Relaxed structures: P41212 SiO2(001) on I-42d CuBS2(101)

2 cells of SiO2(001) on 2 of CuBS2(101), with [100] along [010]; the film is strained by +3.9% and +0.4% in the plane and −1.2% along its normal. The learned potential PET-MAD placed the film on the substrate, for up to three pairs of terminations. DFT then relaxed up to 6 Å on each side of the interface, with the rest of the substrate held and the rest of the film rigid, and the same atoms of each slab alone.

The interface (20 B, 20 Cu, 44 O, 40 S and 22 Si atoms), relaxed in r2SCAN+rVV10:
146
Lattice="4.9743 0 0 0 10.2938 0 0 0 53.76" pbc="T T F"
S 4.327 5.088 6.92
S 1.839 10.235 6.92
Cu 2.574 3.954 7.07
Cu 0.087 9.101 7.07
Cu 0.241 1.209 7.891
Cu 2.728 6.356 7.891
S 1.191 3.138 8.44
S 3.678 8.284 8.44
B 4.929 4.648 8.686
B 2.442 9.795 8.686
S 3.47 1.075 9.257
S 0.982 6.222 9.257
B 2.497 2.661 9.818
B 0.01 7.808 9.818
S 3.721 4.126 10.128
S 1.234 9.273 10.128
Cu 4.962 0.695 10.9
Cu 2.475 5.842 10.9
S 1.515 2.265 11.444
S 4.002 7.412 11.444
Cu 0 3.853 11.988
Cu 2.487 9 11.988
S 3.731 0.42 12.762
S 1.244 5.567 12.762
B 2.487 1.881 13.076
B 0 7.027 13.076
S 3.468 3.468 13.621
S 0.981 8.615 13.621
B 2.487 5.055 14.165
B 0 10.202 14.165
S 1.244 1.368 14.479
S 3.731 6.515 14.479
Cu 0 3.083 15.254
Cu 2.487 8.229 15.254
S 1.507 4.67 15.798
S 3.994 9.817 15.798
Cu 2.487 1.11 16.342
Cu 0 6.257 16.342
S 3.731 2.824 17.117
S 1.244 7.971 17.117
B 2.487 4.284 17.431
B 0 9.431 17.431
S 0.981 0.725 17.976
S 3.468 5.872 17.976
B 0 2.312 18.52
B 2.487 7.459 18.52
S 1.244 3.772 18.834
S 3.731 8.919 18.834
Cu 2.487 0.339 19.609
Cu 0 5.486 19.609
S 3.994 1.927 20.153
S 1.507 7.073 20.153
Cu 2.487 3.514 20.697
Cu 0 8.661 20.697
S 1.244 0.081 21.472
S 3.731 5.228 21.472
B 0 1.541 21.786
B 2.487 6.688 21.786
S 0.981 3.128 22.331
S 3.468 8.275 22.331
B 0.003 4.703 22.867
B 2.469 9.862 22.883
S 3.739 1.012 23.182
S 1.251 6.154 23.241
Cu 2.55 2.765 23.846
Cu 4.939 7.863 24.054
S 3.986 4.352 24.485
S 1.513 9.472 24.513
Cu 4.921 0.725 25.071
Cu 2.447 5.881 25.194
S 1.27 2.432 25.61
B 4.735 3.392 25.917
S 3.681 7.617 25.916
B 2.505 9.204 26.202
S 3.516 0.368 26.767
B 0.279 7.435 26.839
S 0.963 5.693 26.998
B 2.389 1.892 27.159
S 3.657 3.374 27.384
S 1.206 8.812 27.55
O 1.555 1.675 28.229
Si 1.14 5.49 29.179
Si 1.056 2.297 29.606
O 1.166 3.927 29.565
O 4.801 6.249 29.689
O 4.533 1.794 29.924
O 2.307 6.31 29.904
O 2.01 1.701 30.767
Si 3.64 6.222 30.797
Si 3.541 1.335 31.111
O 3.703 10.056 31.428
O 3.638 4.783 31.54
O 3.781 7.453 31.839
O 3.902 2.212 32.418
Si 4.014 8.912 32.53
Si 4.048 3.781 32.737
O 0.644 4.011 33.04
O 0.552 9.06 33.085
O 3.044 9.113 33.814
O 3.121 4.091 34.013
Si 1.544 4.232 34.344
Si 1.544 9.379 34.344
O 1.346 0.617 34.822
O 1.346 5.764 34.822
O 1.209 3.191 35.535
O 1.209 8.338 35.535
Si 1.011 1.658 36.012
Si 1.011 6.805 36.012
O 4.45 1.454 36.461
O 4.45 6.6 36.461
O 1.963 1.364 37.282
O 1.963 6.511 37.282
Si 3.499 1.159 37.732
Si 3.499 6.306 37.732
O 3.696 4.772 38.209
O 3.696 9.919 38.209
O 3.834 2.198 38.925
O 3.834 7.345 38.925
Si 4.031 3.733 39.401
Si 4.031 8.88 39.401
O 0.592 3.939 39.85
O 0.592 9.086 39.85
O 3.079 4.027 40.671
O 3.079 9.174 40.671
Si 1.544 4.232 41.12
Si 1.544 9.379 41.12
O 1.346 0.617 41.598
O 1.346 5.764 41.598
O 1.225 3.189 42.314
O 1.225 8.335 42.314
Si 1.014 1.657 42.79
Si 1.014 6.803 42.79
O 4.456 1.468 43.25
O 4.456 6.614 43.25
O 1.968 1.355 44.056
O 1.968 6.502 44.056
Si 3.508 1.275 44.539
Si 3.508 6.422 44.539
O 3.814 4.973 45.184
O 3.814 10.12 45.184
O 3.768 2.444 45.623
O 3.768 7.591 45.623
Si 3.055 3.826 46.017
Si 3.055 8.973 46.017
O 1.824 4.016 46.872
O 1.824 9.163 46.872

The strained slab of P41212 SiO2(001) alone (44 O and 22 Si atoms), relaxed in r2SCAN+rVV10:
66
Lattice="4.9743 0 0 0 10.2938 0 0 0 32" pbc="T T F"
O 1.335 3.977 6.789
O 4.936 1.907 8.031
Si 1.292 2.792 7.968
Si 1.431 5.166 7.96
O 2.735 6.095 7.958
O 2.443 1.678 8.086
O 0.255 6.238 8.152
Si 3.738 1.527 9.038
Si 3.894 6.403 9.039
O 1.406 3.982 9.116
O 3.854 0.085 9.74
O 3.792 7.831 9.77
O 3.653 2.605 10.215
O 3.814 5.291 10.187
Si 4.02 9.111 10.744
Si 4.013 3.938 11.016
O 0.509 9.074 11.423
O 0.557 3.823 11.488
O 2.991 9.136 12.007
O 3.078 4.001 12.317
Si 1.53 4.186 12.68
Si 1.53 9.333 12.68
O 1.332 0.571 13.158
O 1.332 5.718 13.158
O 1.195 3.144 13.871
O 1.195 8.291 13.871
Si 0.998 1.612 14.348
Si 0.998 6.759 14.348
O 4.437 1.407 14.797
O 4.437 6.554 14.797
O 1.949 1.318 15.618
O 1.949 6.465 15.618
Si 3.485 1.113 16.068
Si 3.485 6.26 16.068
O 3.682 4.726 16.545
O 3.682 9.873 16.545
O 3.82 2.152 17.261
O 3.82 7.299 17.261
Si 4.017 3.686 17.737
Si 4.017 8.833 17.737
O 0.578 3.893 18.186
O 0.578 9.04 18.186
O 3.065 3.981 19.007
O 3.065 9.128 19.007
Si 1.53 4.186 19.456
Si 1.53 9.333 19.456
O 1.332 0.571 19.934
O 1.332 5.718 19.934
O 1.211 3.142 20.65
O 1.211 8.289 20.65
Si 1 1.61 21.126
Si 1 6.757 21.126
O 4.442 1.421 21.586
O 4.442 6.568 21.586
O 1.955 1.309 22.392
O 1.955 6.456 22.392
Si 3.494 1.228 22.875
Si 3.494 6.375 22.875
O 3.801 4.927 23.52
O 3.801 10.074 23.52
O 3.754 2.398 23.959
O 3.754 7.545 23.959
Si 3.042 3.78 24.353
Si 3.042 8.927 24.353
O 1.811 3.97 25.208
O 1.811 9.117 25.208

The interface (20 B, 20 Cu, 44 O, 40 S and 22 Si atoms), relaxed in r2SCAN+rVV10:
146
Lattice="4.9743 0 0 0 10.2938 0 0 0 53.76" pbc="T T F"
S 4.327 5.088 6.618
S 1.839 10.235 6.618
Cu 2.574 3.954 6.769
Cu 0.087 9.101 6.769
Cu 0.241 1.209 7.59
Cu 2.728 6.356 7.59
S 1.191 3.138 8.139
S 3.678 8.284 8.139
B 4.929 4.648 8.384
B 2.442 9.795 8.384
S 3.47 1.075 8.955
S 0.982 6.222 8.955
B 2.497 2.661 9.516
B 0.01 7.808 9.516
S 3.721 4.126 9.826
S 1.234 9.273 9.826
Cu 4.962 0.695 10.598
Cu 2.475 5.842 10.598
S 1.515 2.265 11.142
S 4.002 7.412 11.142
Cu 0 3.853 11.686
Cu 2.487 9 11.686
S 3.731 0.42 12.46
S 1.244 5.567 12.46
B 2.487 1.881 12.774
B 0 7.027 12.774
S 3.468 3.468 13.319
S 0.981 8.615 13.319
B 2.487 5.055 13.863
B 0 10.202 13.863
S 1.244 1.368 14.177
S 3.731 6.515 14.177
Cu 0 3.083 14.952
Cu 2.487 8.229 14.952
S 1.507 4.67 15.496
S 3.994 9.817 15.496
Cu 2.487 1.11 16.041
Cu 0 6.257 16.041
S 3.731 2.824 16.815
S 1.244 7.971 16.815
B 2.487 4.284 17.13
B 0 9.431 17.13
S 0.981 0.725 17.674
S 3.468 5.872 17.674
B 0 2.312 18.218
B 2.487 7.459 18.218
S 1.244 3.772 18.532
S 3.731 8.919 18.532
Cu 2.487 0.339 19.307
Cu 0 5.486 19.307
S 3.994 1.927 19.851
S 1.507 7.073 19.851
Cu 2.487 3.514 20.396
Cu 0 8.661 20.396
S 1.244 0.081 21.17
S 3.731 5.228 21.17
B 0 1.541 21.485
B 2.487 6.688 21.485
S 0.981 3.128 22.029
S 3.468 8.275 22.029
B 4.968 4.729 22.573
B 2.464 9.859 22.561
S 3.71 1.037 22.873
S 1.275 6.148 22.934
Cu 2.558 2.796 23.656
Cu 4.943 7.843 23.676
S 1.415 9.49 24.125
S 4.124 4.384 24.282
Cu 4.901 0.78 24.75
Cu 2.28 5.739 25.025
S 1.275 2.417 25.507
S 3.611 7.626 25.482
B 0.591 4.192 25.574
B 2.349 9.106 25.73
S 3.434 0.274 26.383
B 2.486 1.789 26.762
S 0.984 5.369 26.802
B 4.597 7.918 27.07
S 1.175 8.862 27.203
S 2.952 2.698 28.227
O 3.887 7.804 28.207
Si 3.484 8.409 29.651
O 3.577 10.048 29.659
Si 3.66 1.369 29.811
O 2.029 7.846 30.052
O 0.169 1.872 30.229
O 4.464 7.73 30.732
O 2.681 1.887 30.989
Si 0.995 7.747 31.286
Si 1.18 2.293 31.43
O 1.077 3.85 31.852
O 1.124 9.128 32.094
O 1.22 6.453 32.221
O 0.877 1.398 32.741
Si 1.365 5.017 32.955
Si 1.357 10.229 33.221
O 2.858 4.897 33.551
O 2.942 10.181 33.551
O 0.367 4.892 34.23
O 0.464 9.904 34.515
Si 3.853 4.655 34.816
Si 3.853 9.802 34.816
O 3.656 3.123 35.293
O 3.656 8.27 35.293
O 3.518 0.549 36.006
O 3.518 5.696 36.006
Si 3.321 2.082 36.484
Si 3.321 7.229 36.484
O 1.786 2.287 36.933
O 1.786 7.434 36.933
O 4.273 2.376 37.754
O 4.273 7.523 37.754
Si 0.834 2.581 38.204
Si 0.834 7.728 38.204
O 1.031 4.115 38.68
O 1.031 9.262 38.68
O 1.169 1.542 39.397
O 1.169 6.689 39.397
Si 1.366 0.008 39.873
Si 1.366 5.155 39.873
O 2.902 4.948 40.322
O 2.902 10.095 40.322
O 0.414 4.86 41.143
O 0.414 10.007 41.143
Si 3.853 4.655 41.592
Si 3.853 9.802 41.592
O 3.656 3.123 42.069
O 3.656 8.27 42.069
O 3.508 0.549 42.782
O 3.508 5.696 42.782
Si 3.316 2.084 43.258
Si 3.316 7.231 43.258
O 1.777 2.293 43.7
O 1.777 7.44 43.7
O 4.264 2.347 44.538
O 4.264 7.494 44.538
Si 0.825 2.503 44.994
Si 0.825 7.65 44.994
O 1.011 4.009 45.557
O 1.011 9.155 45.557
O 1.21 1.395 46.106
O 1.21 6.542 46.106
Si 1.864 5.101 46.361
Si 1.864 10.248 46.361
O 3.143 4.833 47.121
O 3.143 9.979 47.121

The strained slab of P41212 SiO2(001) alone (44 O and 22 Si atoms), relaxed in r2SCAN+rVV10:
66
Lattice="4.9743 0 0 0 10.2938 0 0 0 32" pbc="T T F"
O 3.652 10.055 6.892
Si 3.585 0.948 8.068
O 2.265 1.852 8.114
O 2.367 7.888 8.149
Si 3.633 8.865 8.066
O 4.745 2.047 8.199
O 4.849 7.833 8.175
Si 1.072 2.201 9.141
Si 1.137 7.617 9.153
O 3.629 10.052 9.22
O 1.181 3.633 9.864
O 1.156 6.181 9.876
O 0.997 1.102 10.299
O 1.105 8.717 10.315
Si 1.357 4.906 10.86
Si 1.342 10.075 11.126
O 2.818 4.939 11.541
O 2.859 10.177 11.606
O 0.325 4.892 12.121
O 0.409 10.04 12.43
Si 3.84 4.688 12.798
Si 3.84 9.835 12.798
O 3.642 3.156 13.275
O 3.642 8.303 13.275
O 3.505 0.583 13.988
O 3.505 5.729 13.988
Si 3.307 2.115 14.466
Si 3.307 7.262 14.466
O 1.772 2.32 14.915
O 1.772 7.467 14.915
O 4.259 2.409 15.736
O 4.259 7.556 15.736
Si 0.821 2.614 16.186
Si 0.821 7.761 16.186
O 1.018 4.148 16.662
O 1.018 9.295 16.662
O 1.156 1.575 17.378
O 1.156 6.722 17.378
Si 1.353 0.041 17.854
Si 1.353 5.188 17.854
O 2.888 4.981 18.303
O 2.888 10.128 18.303
O 0.401 4.893 19.125
O 0.401 10.04 19.125
Si 3.84 4.688 19.574
Si 3.84 9.835 19.574
O 3.642 3.156 20.051
O 3.642 8.303 20.051
O 3.495 0.582 20.764
O 3.495 5.729 20.764
Si 3.303 2.117 21.24
Si 3.303 7.264 21.24
O 1.763 2.326 21.682
O 1.763 7.473 21.682
O 4.251 2.38 22.52
O 4.251 7.527 22.52
Si 0.812 2.536 22.975
Si 0.812 7.683 22.975
O 0.998 4.042 23.538
O 0.998 9.188 23.538
O 1.197 1.428 24.088
O 1.197 6.575 24.088
Si 1.851 5.134 24.342
Si 1.851 10.281 24.342
O 3.13 4.866 25.103
O 3.13 10.012 25.103

The interface (20 B, 20 Cu, 44 O, 40 S and 22 Si atoms), relaxed in r2SCAN+rVV10:
146
Lattice="4.9743 0 0 0 10.2938 0 0 0 53.76" pbc="T T F"
S 1.211 3.147 7.109
S 3.699 8.294 7.109
S 3.466 1.064 7.738
S 0.979 6.211 7.738
B 0.268 4.503 7.926
B 2.755 9.65 7.926
B 2.464 2.561 8.414
B 4.951 7.708 8.414
S 3.653 4.152 8.756
S 1.166 9.299 8.756
Cu 4.912 0.728 9.484
Cu 2.424 5.875 9.484
S 1.515 2.241 10.072
S 4.003 7.388 10.072
Cu 0.007 3.855 10.565
Cu 2.494 9.002 10.565
S 3.728 0.425 11.379
S 1.241 5.572 11.379
B 2.484 1.873 11.697
B 4.971 7.02 11.697
S 3.468 3.468 12.233
S 0.981 8.615 12.233
B 2.487 5.055 12.777
B 0 10.202 12.777
S 1.244 1.368 13.091
S 3.731 6.515 13.091
Cu 0 3.083 13.866
Cu 2.487 8.229 13.866
S 1.507 4.67 14.41
S 3.994 9.817 14.41
Cu 2.487 1.11 14.955
Cu 0 6.257 14.955
S 3.731 2.824 15.729
S 1.244 7.971 15.729
B 2.487 4.284 16.044
B 0 9.431 16.044
S 0.981 0.725 16.588
S 3.468 5.872 16.588
B 0 2.312 17.132
B 2.487 7.459 17.132
S 1.244 3.772 17.446
S 3.731 8.919 17.446
Cu 2.487 0.339 18.221
Cu 0 5.486 18.221
S 3.994 1.927 18.765
S 1.507 7.073 18.765
Cu 2.487 3.514 19.31
Cu 0 8.661 19.31
S 1.244 0.081 20.084
S 3.731 5.228 20.084
B 0 1.541 20.398
B 2.487 6.688 20.398
S 0.981 3.128 20.943
S 3.468 8.275 20.943
B 0 4.716 21.487
B 2.487 9.863 21.487
S 3.731 1.029 21.801
S 1.244 6.176 21.801
Cu 2.487 2.743 22.576
Cu 0 7.89 22.576
S 3.989 4.33 23.12
S 1.49 9.494 23.108
Cu 4.942 0.767 23.692
Cu 2.436 5.892 23.699
S 1.272 2.469 24.428
S 3.679 7.63 24.394
B 0.013 3.918 24.735
B 2.46 9.113 24.74
S 0.91 5.528 25.342
S 3.484 0.347 25.361
B 2.555 1.983 25.803
B 4.864 7.126 25.836
S 1.118 8.629 26.109
S 3.845 3.369 26.159
Cu 2.557 5.088 26.661
Cu 0.394 0.029 27.352
S 3.721 6.836 27.388
S 1.787 1.802 27.568
Cu 2.598 8.759 27.685
Cu 0.484 3.398 28.142
O 3.82 9.932 28.588
Si 3.219 0.972 29.202
O 4.382 4.462 29.227
Si 4.34 6.024 29.327
O 0.796 6.741 29.584
O 4.384 1.699 30.075
O 1.944 0.826 30.152
O 3.256 6.612 30.407
Si 1.723 6.794 30.908
Si 0.76 1.544 30.979
O 1.194 3.015 31.459
O 1.48 8.268 31.543
O 1.257 5.627 31.944
O 0.647 0.529 32.224
Si 0.912 4.166 32.565
Si 0.858 9.27 32.652
O 4.318 8.88 33.035
O 4.352 4.035 33.072
O 1.852 3.899 33.854
O 1.838 9.16 33.931
Si 3.373 3.682 34.332
Si 3.373 8.829 34.332
O 3.571 2.15 34.81
O 3.571 7.297 34.81
O 3.708 4.723 35.523
O 3.708 9.87 35.523
Si 3.906 1.109 36.001
Si 3.906 6.256 36.001
O 0.467 1.314 36.449
O 0.467 6.461 36.449
O 2.954 1.403 37.271
O 2.954 6.55 37.271
Si 1.418 1.608 37.72
Si 1.418 6.755 37.72
O 1.221 3.142 38.197
O 1.221 8.289 38.197
O 1.083 0.569 38.913
O 1.083 5.716 38.913
Si 0.886 4.182 39.389
Si 0.886 9.329 39.389
O 4.325 3.975 39.838
O 4.325 9.122 39.838
O 1.838 3.887 40.66
O 1.838 9.034 40.66
Si 3.373 3.682 41.108
Si 3.373 8.829 41.108
O 3.571 2.15 41.586
O 3.571 7.297 41.586
O 3.718 4.723 42.298
O 3.718 9.87 42.298
Si 3.911 1.111 42.775
Si 3.911 6.258 42.775
O 0.476 1.321 43.217
O 0.476 6.467 43.217
O 2.962 1.374 44.055
O 2.962 6.521 44.055
Si 1.427 1.53 44.51
Si 1.427 6.677 44.51
O 1.241 3.036 45.073
O 1.241 8.183 45.073
O 1.042 0.422 45.623
O 1.042 5.569 45.623
Si 0.388 4.129 45.877
Si 0.388 9.275 45.877
O 4.083 3.86 46.638
O 4.083 9.007 46.638
